Relaxed crystal structures

La5As4Se (Immm), relaxed in r2SCAN+rVV10:
{"group": "Immm", "cell": {"a": 4.354, "b": 6.151, "c": 21.77}, "sites": [["La", "2a", 0, 0, 0], ["La", "4i", 0, 0, 0.1999], ["La", "4i", 0, 0, 0.3965], ["As", "4j", 0.5, 0, 0.0987], ["As", "4j", 0.5, 0, 0.3005], ["Se", "2d", 0.5, 0, 0.5]]}

BaLa4As4S (I4/mmm), relaxed in r2SCAN+rVV10:
{"group": "I4/mmm", "cell": {"a": 4.388, "c": 31.206}, "sites": [["Ba", "2a", 0, 0, 0], ["S", "2b", 0, 0, 0.5], ["As", "4e", 0, 0, 0.1035], ["La", "4e", 0, 0, 0.201], ["As", "4e", 0, 0, 0.3001], ["La", "4e", 0, 0, 0.3988]]}

BaLa4As2Se2S (I4/mmm), relaxed in r2SCAN+rVV10:
{"group": "I4/mmm", "cell": {"a": 4.361, "c": 30.832}, "sites": [["Ba", "2a", 0, 0, 0], ["S", "2b", 0, 0, 0.5], ["Se", "4e", 0, 0, 0.1026], ["La", "4e", 0, 0, 0.2022], ["As", "4e", 0, 0, 0.3016], ["La", "4e", 0, 0, 0.3987]]}

BaLa6ThAs7S (P4/mmm), relaxed in r2SCAN+rVV10:
{"group": "P4/mmm", "cell": {"a": 4.358, "c": 24.75}, "sites": [["Ba", "1a", 0, 0, 0], ["S", "1c", 0.5, 0.5, 0], ["As", "2g", 0, 0, 0.1303], ["La", "2g", 0, 0, 0.2528], ["As", "2g", 0, 0, 0.3796], ["Th", "1b", 0, 0, 0.5], ["La", "2h", 0.5, 0.5, 0.1273], ["As", "2h", 0.5, 0.5, 0.2525], ["La", "2h", 0.5, 0.5, 0.3756], ["As", "1d", 0.5, 0.5, 0.5]]}

BaLa7As6S2 (Pmmm), relaxed in r2SCAN+rVV10:
{"group": "Pmmm", "cell": {"a": 8.702, "b": 4.356, "c": 24.679}, "sites": [["Ba", "1a", 0, 0, 0], ["Ba", "1b", 0.5, 0, 0], ["S", "2k", 0.2466, 0.5, 0], ["S", "2q", 0, 0, 0.1277], ["As", "2s", 0.5, 0, 0.1283], ["La", "4x", 0.2519, 0.5, 0.1271], ["La", "2q", 0, 0, 0.2512], ["La", "2s", 0.5, 0, 0.2521], ["As", "4x", 0.2483, 0.5, 0.2484], ["As", "2q", 0, 0, 0.3743], ["As", "2s", 0.5, 0, 0.375], ["La", "4x", 0.2497, 0.5, 0.3756], ["La", "1c", 0, 0, 0.5], ["La", "1d", 0.5, 0, 0.5], ["As", "2l", 0.2498, 0.5, 0.5]]}

BaLa6ThAs7O (P4/mmm), relaxed in r2SCAN+rVV10:
{"group": "P4/mmm", "cell": {"a": 4.315, "c": 24.296}, "sites": [["Ba", "1a", 0, 0, 0], ["O", "1c", 0.5, 0.5, 0], ["As", "2g", 0, 0, 0.1252], ["La", "2g", 0, 0, 0.2479], ["As", "2g", 0, 0, 0.3774], ["Th", "1b", 0, 0, 0.5], ["La", "2h", 0.5, 0.5, 0.1131], ["As", "2h", 0.5, 0.5, 0.2462], ["La", "2h", 0.5, 0.5, 0.3723], ["As", "1d", 0.5, 0.5, 0.5]]}

BaLa7As6TeS (Pmmm), relaxed in r2SCAN+rVV10:
{"group": "Pmmm", "cell": {"a": 8.828, "b": 4.397, "c": 25.01}, "sites": [["Ba", "1a", 0, 0, 0], ["Ba", "1b", 0.5, 0, 0], ["S", "2k", 0.2495, 0.5, 0], ["Te", "2q", 0, 0, 0.1309], ["As", "2s", 0.5, 0, 0.1302], ["La", "4x", 0.2674, 0.5, 0.1295], ["La", "2q", 0, 0, 0.2587], ["La", "2s", 0.5, 0, 0.2547], ["As", "4x", 0.2494, 0.5, 0.2514], ["As", "2q", 0, 0, 0.3777], ["As", "2s", 0.5, 0, 0.3765], ["La", "4x", 0.2512, 0.5, 0.3773], ["La", "1c", 0, 0, 0.5], ["La", "1d", 0.5, 0, 0.5], ["As", "2l", 0.2502, 0.5, 0.5]]}

BaLa7SbAs5S2 (Pmma), relaxed in r2SCAN+rVV10:
{"group": "Pmma", "cell": {"a": 8.766, "b": 4.388, "c": 24.868}, "sites": [["Ba", "2e", 0.25, 0, 0.9954], ["Sb", "2e", 0.25, 0, 0.1277], ["La", "2e", 0.25, 0, 0.2558], ["As", "2e", 0.25, 0, 0.3767], ["La", "2e", 0.25, 0, 0.5004], ["As", "2e", 0.25, 0, 0.6245], ["La", "2e", 0.25, 0, 0.7464], ["S", "2e", 0.25, 0, 0.8689], ["S", "2b", 0, 0.5, 0], ["La", "4j", 0.99, 0.5, 0.1284], ["As", "4j", 0.9979, 0.5, 0.2502], ["La", "4j", 0.9995, 0.5, 0.3766], ["As", "2d", 0, 0.5, 0.5]]}

BaLa7As6SeS (Pmmm), relaxed in r2SCAN+rVV10:
{"group": "Pmmm", "cell": {"a": 8.745, "b": 4.37, "c": 24.781}, "sites": [["Ba", "1a", 0, 0, 0], ["Ba", "1b", 0.5, 0, 0], ["S", "2k", 0.2476, 0.5, 0], ["Se", "2q", 0, 0, 0.1286], ["As", "2s", 0.5, 0, 0.1289], ["La", "4x", 0.2575, 0.5, 0.1277], ["La", "2q", 0, 0, 0.2537], ["La", "2s", 0.5, 0, 0.2528], ["As", "4x", 0.2486, 0.5, 0.2493], ["As", "2q", 0, 0, 0.3755], ["As", "2s", 0.5, 0, 0.3754], ["La", "4x", 0.2502, 0.5, 0.3761], ["La", "1c", 0, 0, 0.5], ["La", "1d", 0.5, 0, 0.5], ["As", "2l", 0.2499, 0.5, 0.5]]}

BaLa9As8SeS (Pmmm), relaxed in r2SCAN+rVV10:
{"group": "Pmmm", "cell": {"a": 8.742, "b": 4.37, "c": 30.957}, "sites": [["Ba", "1a", 0, 0, 0], ["Ba", "1b", 0.5, 0, 0], ["S", "2k", 0.2476, 0.5, 0], ["Se", "2q", 0, 0, 0.103], ["As", "2s", 0.5, 0, 0.1032], ["La", "4x", 0.2574, 0.5, 0.1022], ["La", "2q", 0, 0, 0.2032], ["La", "2s", 0.5, 0, 0.2024], ["As", "4x", 0.2486, 0.5, 0.1995], ["As", "2q", 0, 0, 0.3006], ["As", "2s", 0.5, 0, 0.3005], ["La", "4x", 0.2502, 0.5, 0.3013], ["La", "2q", 0, 0, 0.4007], ["La", "2s", 0.5, 0, 0.4008], ["As", "4x", 0.25, 0.5, 0.4001], ["As", "1c", 0, 0, 0.5], ["As", "1d", 0.5, 0, 0.5], ["La", "2l", 0.25, 0.5, 0.5]]}

BaLa9As8SeS (R3m), relaxed in r2SCAN+rVV10:
{"group": "R3m", "cell": {"a": 4.367, "c": 107.374}, "sites": [["Ba", "3a", 0, 0, -0.0004], ["S", "3a", 0, 0, 0.3507], ["La", "3a", 0, 0, 0.6998], ["As", "3a", 0, 0, 0.0488], ["La", "3a", 0, 0, 0.3992], ["As", "3a", 0, 0, 0.7487], ["La", "3a", 0, 0, 0.0989], ["As", "3a", 0, 0, 0.4486], ["La", "3a", 0, 0, 0.7986], ["As", "3a", 0, 0, 0.1485], ["La", "3a", 0, 0, 0.4984], ["As", "3a", 0, 0, 0.8483], ["La", "3a", 0, 0, 0.1982], ["As", "3a", 0, 0, 0.5482], ["La", "3a", 0, 0, 0.8979], ["As", "3a", 0, 0, 0.2481], ["La", "3a", 0, 0, 0.5975], ["As", "3a", 0, 0, 0.9481], ["La", "3a", 0, 0, 0.297], ["Se", "3a", 0, 0, 0.6472]]}

BaLa9As8SeS (Cm), relaxed in r2SCAN+rVV10:
{"group": "Cm", "cell": {"a": 22.735, "b": 4.36, "c": 12.398, "beta": 105.8}, "sites": [["Ba", "2a", 0.0039, 0, 0.002], ["As", "2a", 0.0003, 0, 0.2557], ["La", "2a", 0.0001, 0, 0.5], ["As", "2a", -0.0002, 0, 0.7443], ["La", "2a", 0.202, 0, 0.1019], ["As", "2a", 0.1995, 0, 0.3481], ["La", "2a", 0.1996, 0, 0.5989], ["As", "2a", 0.1985, 0, 0.8509], ["La", "2a", 0.4005, 0, 0.2047], ["As", "2a", 0.3993, 0, 0.4495], ["La", "2a", 0.3996, 0, 0.6954], ["Se", "2a", 0.3942, 0, 0.9472], ["La", "2a", 0.6005, 0, 0.3029], ["As", "2a", 0.6006, 0, 0.5504], ["La", "2a", 0.5992, 0, 0.7967], ["S", "2a", 0.6086, 0, 0.0543], ["La", "2a", 0.8, 0, 0.4004], ["As", "2a", 0.8, 0, 0.6514], ["La", "2a", 0.7958, 0, 0.8972], ["As", "2a", 0.8003, 0, 0.1487]]}
